Relaxed structures: amorphous Sn66Al25In9 oxide

A learned potential made each cell by melting and quenching, and DFT then relaxed it at 0 K.

A cell of the glass, with its volume free (Al9In3O64Sn23), relaxed in r2SCAN+rVV10:
99
Lattice="10.6989 0 0 0 10.6989 0 0 0 10.6989" pbc="T T T"
O 5.601 5.533 0.352
Sn 10.091 5.599 0.375
Al 0.176 1.369 0.484
O 5.689 8.429 0.707
O 7.347 3.322 0.868
O 10.155 3.525 1.005
Sn 9.471 9.466 0.954
O 2.727 4.355 1.089
Sn 7.097 6.978 1.139
O 9.458 0.852 1.531
O 8.34 5.527 1.688
O 3.324 7.257 1.709
Sn 4.271 5.493 1.902
O 0.678 5.964 1.949
O 1.023 1.771 2.129
O 8.173 8.46 2.107
Sn 1.1 3.941 2.28
Sn 1.588 7.848 2.426
Sn 4.762 8.896 2.394
O 0.125 9.08 2.376
O 2.931 9.703 2.353
O 5.385 3.823 2.503
Al 7.26 4.109 2.575
O 5.74 6.896 2.636
O 6.147 10.373 2.61
In 2.476 0.838 3.266
Sn 9.762 1.82 3.308
O 7.822 2.479 3.281
O 4.332 1.57 3.802
O 2.359 3.394 3.762
O 10.441 3.702 3.797
Sn 6.33 1.204 3.883
O 4.078 5.535 4
O 6.942 5.09 4.127
In 8.063 9.116 4.183
O 9.298 0.169 4.266
O 4.539 8.244 4.322
Sn 4.419 3.552 4.358
O 1.705 7.641 4.431
Al 5.563 6.61 4.464
O 9.823 6.093 4.806
O 7.055 7.51 4.939
O 2.012 10.402 4.939
O 0.502 1.652 5.032
O 6.672 10.493 5.217
O 6.101 2.799 5.277
Sn 1.142 3.494 5.54
Sn 3.059 8.812 5.524
O 9.688 8.754 5.513
Sn 8.076 5.871 5.604
Sn 0.073 10.462 5.737
Sn 0.293 7.173 5.935
O 3.338 3.617 6.052
O 1.46 5.424 6.103
O 5.282 6.002 6.264
O 8.458 4.299 6.833
O 1.117 8.857 6.806
O 4.371 9.69 6.819
Al 5.912 10.557 6.783
O 8.298 1.395 6.908
Sn 3.366 5.454 6.862
O 3.099 7.424 6.976
Sn 6.99 2.889 7.187
O 0.104 3.336 7.349
O 5.476 1.457 7.427
O 7.694 6.825 7.463
O 0.032 0.492 7.692
O 10.179 6.469 7.754
Al 6.078 6.304 7.875
O 7.039 9.876 7.947
O 2.368 2.555 8.05
Al 9.977 4.716 8.12
O 6.068 4.541 8.288
O 9.516 9.09 8.432
Sn 8.679 0.342 8.53
Al 0.688 2.016 8.466
O 2.418 10.399 8.473
Sn 3.604 8.688 8.611
In 3.846 1.208 8.703
Al 8.926 7.416 8.708
O 5.287 7.632 8.727
O 3.474 5.27 8.801
Sn 0.773 9.325 8.875
O 7.319 2.456 9.238
O 9.77 1.838 9.63
O 8.884 4.693 9.594
O 0.669 4.833 9.58
O 2.041 8.005 9.639
O 4.695 10.168 9.633
Sn 2.467 3.858 9.749
Sn 6.408 9.158 9.71
O 7.557 7.444 9.916
O 4.251 2.763 10.128
O 1.438 2.105 10.198
Sn 5.957 3.741 10.151
Al 8.68 3.062 10.402
O 8.022 10.259 10.363
O 9.959 7.515 10.46
O 0.256 10.335 10.556

A cell of the glass, with its volume free (Al9In3O66Sn24), relaxed in r2SCAN+rVV10:
102
Lattice="10.8568 0 0 0 10.8568 0 0 0 10.8568" pbc="T T T"
Al 8.328 5.223 0.049
O 4.865 7.055 0.1
O 8.931 1.638 0.195
O 0.791 4.642 0.172
O 6.716 4.07 0.619
Al 0.553 9.85 0.611
O 0.708 0.724 0.685
Sn 2.761 0.955 0.803
O 4.578 2.037 0.767
Sn 3.346 8.068 0.816
Sn 0.051 2.666 0.946
O 3.966 4.657 0.944
O 7.414 6.525 0.907
O 9.319 4.129 1.022
O 2.288 9.713 1.018
Sn 0.548 6.244 1.287
Sn 8.772 7.957 1.296
O 1.996 2.707 1.556
O 6.982 1.106 1.715
In 5.604 5.806 1.743
O 10.468 8.972 1.795
Sn 8.001 2.895 1.939
Al 2.979 4.044 2.341
O 2.013 7.524 2.397
O 4.577 8.614 2.43
O 3.552 0.413 2.545
O 9.755 6.571 2.556
Sn 5.16 1.57 2.681
O 9.905 2.208 2.657
O 1.436 4.987 2.712
O 8.056 9.184 2.712
O 3.999 5.622 3.244
O 6.427 3.021 3.267
O 3.771 2.942 3.55
Sn 6.29 8.889 3.453
In 2.99 9.48 3.548
O 6.358 6.839 3.613
O 8.535 4.194 3.7
O 5.845 10.85 3.836
O 1.091 9.991 4.039
Sn 2.048 6.36 4.096
In 10.121 8.964 4.093
Al 9.962 2.856 4.31
Sn 9.351 5.963 4.577
O 0.274 7.094 4.741
O 10.592 4.407 5.039
Sn 4.95 6.369 5.003
O 3.377 7.635 4.98
O 8.606 1.989 5.099
O 0.64 2.146 5.102
Sn 7.132 3.393 5.178
O 8.553 7.798 5.177
Al 4.018 3.328 5.27
O 2.658 4.827 5.317
O 3.268 10.626 5.322
O 5.374 4.487 5.45
O 5.92 8.921 5.478
O 10.023 10.516 5.559
Sn 1.164 0.285 5.687
O 5.316 2.062 5.698
Sn 5.197 0.018 5.76
O 8.066 5.15 5.977
Sn 1.204 3.794 6.243
Al 8.797 0.639 6.374
O 7.042 0.421 6.623
O 2.916 2.711 6.56
O 5.899 6.631 6.858
Sn 7.264 8.302 6.911
O 7.165 3.168 7.262
O 9.679 1.578 7.535
O 1.645 0.457 7.574
O 8.627 9.521 7.708
O 4.767 0.304 7.762
Al 6.238 1.679 7.756
Sn 7.259 5.135 7.816
O 0.093 7.486 7.842
O 0.703 4.561 7.92
O 3.065 6.545 8.082
Sn 3.127 1.649 8.263
O 8.025 6.981 8.337
O 5.738 8.761 8.35
O 4.988 2.579 8.659
Sn 4.81 7.047 8.862
Sn 1.712 7.802 8.865
Sn 9.535 8.289 9.02
Sn 9.052 2.411 9.136
O 5.671 5.214 9.139
O 7.278 1.319 9.181
O 8.471 4.392 9.299
Al 4.67 10.063 9.255
O 2.765 3.226 9.549
Al 1.192 4.001 9.467
O 3.454 8.723 9.522
O 3.306 0.414 9.818
O 0.096 2.635 9.755
O 0.354 9.175 9.845
Sn 4.827 3.614 10.344
O 8.478 9.299 10.61
O 9.715 6.751 10.707
O 1.83 7.028 10.746
O 5.639 10.201 10.706
Sn 7.394 0.175 10.836

A cell of the glass, with its volume free (Al9In3O64Sn23), relaxed in r2SCAN+rVV10:
99
Lattice="10.6767 0 0 0 10.6767 0 0 0 10.6767" pbc="T T T"
O 3.117 6.694 0.168
O 9.661 1.725 0.393
O 8.297 3.96 0.475
Sn 2.347 3.342 0.696
O 0.733 7.247 0.716
O 4.698 0.298 0.774
Sn 5.508 4.207 0.783
O 7.781 0.274 1.063
Sn 9.5 7.582 1.1
O 2.014 1.419 1.166
O 0.555 4.038 1.203
O 2.275 9.603 1.513
Sn 8.001 2.311 1.601
O 5.936 6.027 1.636
Sn 6.181 9.837 1.614
O 3.617 4.495 1.785
O 4.614 8.259 1.904
In 2.349 7.448 2.113
O 6.207 3.09 2.21
Sn 3.343 0.456 2.443
O 9.806 9.004 2.425
O 9.325 6.195 2.621
O 9.364 2.949 3.046
Sn 10.667 4.572 3.078
O 5.227 0.125 3.159
O 1.685 5.684 3.164
O 6.922 8.719 3.239
O 3.828 2.256 3.25
O 7.281 1.397 3.4
Sn 5.595 7.114 3.357
Al 5.595 2.201 3.762
O 1.434 3.178 3.763
Sn 3.264 4.278 3.812
O 10.506 0.468 4.016
O 4.007 6.219 4.217
O 1.734 8.387 4.173
Sn 10.56 9.133 4.22
O 2.552 0.132 4.326
Al 8.671 6.382 4.288
Sn 8.794 1.673 4.595
O 6.957 6.008 4.558
O 5.214 3.76 4.662
O 4.659 8.648 4.715
O 9.821 5.154 4.845
Sn 1.243 1.585 4.931
Sn 6.156 10.034 4.851
O 9.087 7.931 5.04
Al 3.033 9.226 5.244
O 8.144 10.545 5.3
O 5.612 1.235 5.395
O 7.845 3.355 5.493
Al 6.434 4.55 5.705
O 2.685 4.576 5.776
O 10.218 2.258 5.878
Sn 3.505 6.305 6.275
Al 8.539 9.087 6.308
Sn 9.441 4.057 6.545
O 10.329 9.665 6.463
O 2.16 1.979 6.62
O 6.694 9.108 6.606
O 2.778 8.052 6.682
O 3.565 10.255 6.659
O 5.295 5.598 6.812
In 4.24 1.501 6.886
O 8.256 5.593 7.179
O 0.401 4.704 7.311
O 6.41 3.488 7.527
Sn 2.036 3.755 7.654
O 3.943 3.233 8.014
O 8.515 8.469 8.056
Al 3.386 9.284 8.108
Al 5.144 4.515 8.22
O 2.798 5.675 8.248
O 0.156 7.349 8.23
O 5.703 0.747 8.439
O 9.108 3.043 8.422
Sn 10.558 9.307 8.421
Sn 7.347 2.129 8.62
Sn 6.62 9.477 8.61
Sn 9.03 6.496 8.718
O 4.832 8.457 8.717
O 8.181 0.264 8.917
O 3.362 0.357 9.218
O 1.942 8.871 9.155
O 0.286 0.375 9.324
O 1.383 3.197 9.562
Sn 1.55 6.668 9.592
O 5.507 5.272 9.75
O 10.464 5.442 9.736
Al 4.773 1.324 10.012
Sn 10.053 3.548 10.227
O 6.394 2.316 10.336
O 9.74 9.172 10.395
Al 9.132 0.149 10.496
O 8.206 6.806 10.473
Sn 1.868 10.566 10.464
O 4.088 2.889 10.568
In 5.126 7.24 10.625
O 6.563 8.857 10.559

A cell of the glass, with its volume free (Al8In4O64Sn23), relaxed in r2SCAN+rVV10:
99
Lattice="10.6475 0 0 0 10.6475 0 0 0 10.6475" pbc="T T T"
O 5.504 2.907 0.002
O 0.894 9.696 0.029
O 8.054 5.166 0.112
In 10.08 5.754 0.231
Sn 4.58 1.01 0.272
O 8.004 1.971 0.418
Sn 1.271 0.94 0.469
O 8.966 10.286 0.494
Sn 2.827 5.567 0.733
O 4.758 6.137 0.713
Sn 7.122 3.669 0.862
O 1.979 7.45 0.949
O 2.955 1.929 1.104
O 10.643 2.124 1.326
In 8.308 8.691 1.733
O 6.172 8.393 1.946
Sn 9.032 1.275 2.101
O 4.8 0.389 2.183
O 2.736 4.45 2.291
O 5.923 4.363 2.315
O 10.453 5.197 2.272
O 1.741 10.563 2.301
Sn 5.918 6.419 2.354
O 7.929 6.574 2.533
O 8.127 3.204 2.649
Sn 1.664 8.519 2.743
O 7.619 10.614 2.731
O 10.243 8.396 2.78
Al 5.076 9.415 2.861
Sn 3.177 1.295 3.065
O 3.627 8.461 3.128
Sn 1.312 4.598 3.64
Sn 8.933 5.214 3.649
Al 6.455 3.261 3.71
O 9.845 0.662 3.84
O 4.668 2.613 3.865
O 1.777 6.717 3.886
O 1.862 2.436 4.215
O 5.27 6.513 4.194
Al 7.31 0.016 4.505
Al 9.753 8.299 4.482
O 5.588 9.952 4.487
O 2.756 0.051 4.629
O 7.14 1.893 4.637
O 7.157 4.704 4.58
O 10.331 4.168 4.751
O 8.166 8.985 4.801
Sn 3.506 6.607 5.049
O 9.588 6.625 5.035
Sn 0.698 0.789 5.065
O 2.816 4.694 5.064
O 0.547 9.167 5.148
Sn 3.759 3.028 5.617
O 2.976 8.263 6.029
Sn 4.173 9.97 5.975
O 7.568 0.204 6.316
O 9.855 1.769 6.391
Sn 6.412 5.384 6.384
O 4.133 1.275 6.486
Sn 7.911 2.205 6.482
O 5.575 3.478 6.52
O 4.572 6.084 6.706
In 9.937 5.171 6.754
Sn 7.768 8.924 6.831
O 1.427 0.9 6.904
O 8.096 4.183 6.899
Sn 1.119 8.133 6.871
O 1.343 6.085 6.96
O 7.547 6.917 7.003
O 5.684 9.117 7.134
O 9.827 8.648 7.325
O 3.08 3.254 7.536
Al 2.904 1.149 7.947
Al 0.205 1.773 7.942
O 0.327 3.581 7.875
O 3.355 10.009 7.914
O 7.065 2.059 8.357
Sn 1.901 4.68 8.365
Sn 5.266 3.21 8.585
O 6.06 5.08 8.71
O 9.729 5.954 8.703
O 1.138 8.266 8.832
O 7.968 9.357 8.817
O 9.767 0.673 8.885
O 4.242 1.571 9.037
Sn 4.911 9.143 9.025
In 7.832 6.57 9.131
O 1.587 1.558 9.227
O 3.575 7.553 9.313
Sn 9.99 9.198 9.423
O 3.611 4.888 9.491
Al 4.839 6.266 9.463
O 6.08 7.552 9.538
Sn 7.85 0.618 9.605
O 6.045 10.517 10.131
Al 2.309 8.586 10.165
O 1.244 5.015 10.276
O 3.574 9.847 10.541
O 9.215 7.685 10.645

A cell of the glass, with its volume free (Al9In3O64Sn23), relaxed in r2SCAN+rVV10:
99
Lattice="10.6057 0 0 0 10.6057 0 0 0 10.6057" pbc="T T T"
Sn 8.531 0.814 0.054
Al 4.396 0.579 0.193
Sn 4.115 7.895 0.273
Sn 4.719 4.446 0.415
O 2.34 6.731 0.422
O 8.23 9.447 0.441
O 8.771 2.776 0.503
Al 7.488 3.853 0.598
Sn 1.413 10.298 0.553
O 5.309 9.563 0.694
O 4.844 2.231 0.766
O 10.415 0.953 0.954
O 2.875 4.01 0.987
O 5.248 6.317 1.113
O 8.532 5.168 1.198
Al 9.973 3.981 1.347
O 3.041 0.465 1.395
O 10.404 7.63 1.599
O 7.072 0.969 1.676
O 6.32 3.972 1.934
O 0.733 4.996 2.131
O 3.061 8.372 2.062
Sn 6.716 9.664 2.204
Sn 1.631 6.893 2.376
O 7.545 7.864 2.415
Sn 5.636 2.073 2.642
Sn 7.245 5.913 2.641
O 0.942 9.947 2.568
O 9.786 3.145 2.93
Sn 10.404 1.124 2.95
Sn 2.316 3.757 2.961
O 4.887 0.172 3.125
O 8.74 10.341 3.056
Sn 2.985 10.089 3.169
O 3.031 5.674 3.289
O 1.672 1.856 3.373
In 9.564 8.268 3.447
O 4.148 3.04 3.703
O 9.022 6.132 3.756
O 6.267 5.524 4.226
O 0.949 7.543 4.228
O 6.541 1.985 4.448
O 6.56 9.497 4.477
Sn 9.886 4.561 4.557
O 3.744 8.311 4.592
O 1.254 4.14 4.697
In 4.49 6.251 4.685
Sn 7.978 0.304 4.917
O 9.915 1.171 4.9
O 2.099 10.187 4.968
O 9.058 9.156 5.294
O 8.492 3.667 5.516
Sn 4.766 2.671 5.651
In 1.258 1.291 5.77
Sn 2.028 8.294 5.9
Sn 5.048 9.263 5.882
O 4.126 4.675 6.117
O 4.966 0.667 6.222
O 2.807 2.541 6.31
Sn 2.047 4.53 6.515
O 0.043 5.351 6.493
O 5.275 7.317 6.455
Al 9.321 8.297 6.728
O 7.944 1.108 6.772
Al 8.898 2.619 6.809
O 2.665 6.5 6.921
O 8.357 6.839 6.864
O 0.022 2.531 7.083
O 0.429 8.458 7.074
O 3.382 9.229 7.153
O 5.836 2.784 7.375
O 6.468 9.412 7.412
O 1.329 0.205 7.657
O 6.065 5.571 7.842
Al 4.335 6.195 7.806
Sn 6.179 0.781 7.912
Sn 9.428 5.6 8.062
Sn 6.738 7.495 8.079
O 8.43 3.836 8.166
Al 6.644 4.034 8.246
O 8.976 9.004 8.304
Al 10.534 9.904 8.342
O 1.65 3.991 8.394
Al 2.926 10.364 8.484
O 4.467 0.549 8.994
O 9.803 0.872 9.026
Sn 0.681 2.253 8.984
O 4.904 7.533 9.035
O 3.746 5.163 9.295
O 7.024 1.341 9.54
O 0.043 6.251 9.501
O 8.058 6.727 9.487
O 2.083 1.132 9.784
O 6.358 4.073 9.947
O 0.322 9.173 9.93
O 2.909 9.332 9.992
Sn 1.78 5.1 10.076
Sn 9.437 7.91 10.423
O 0.402 3.647 10.503
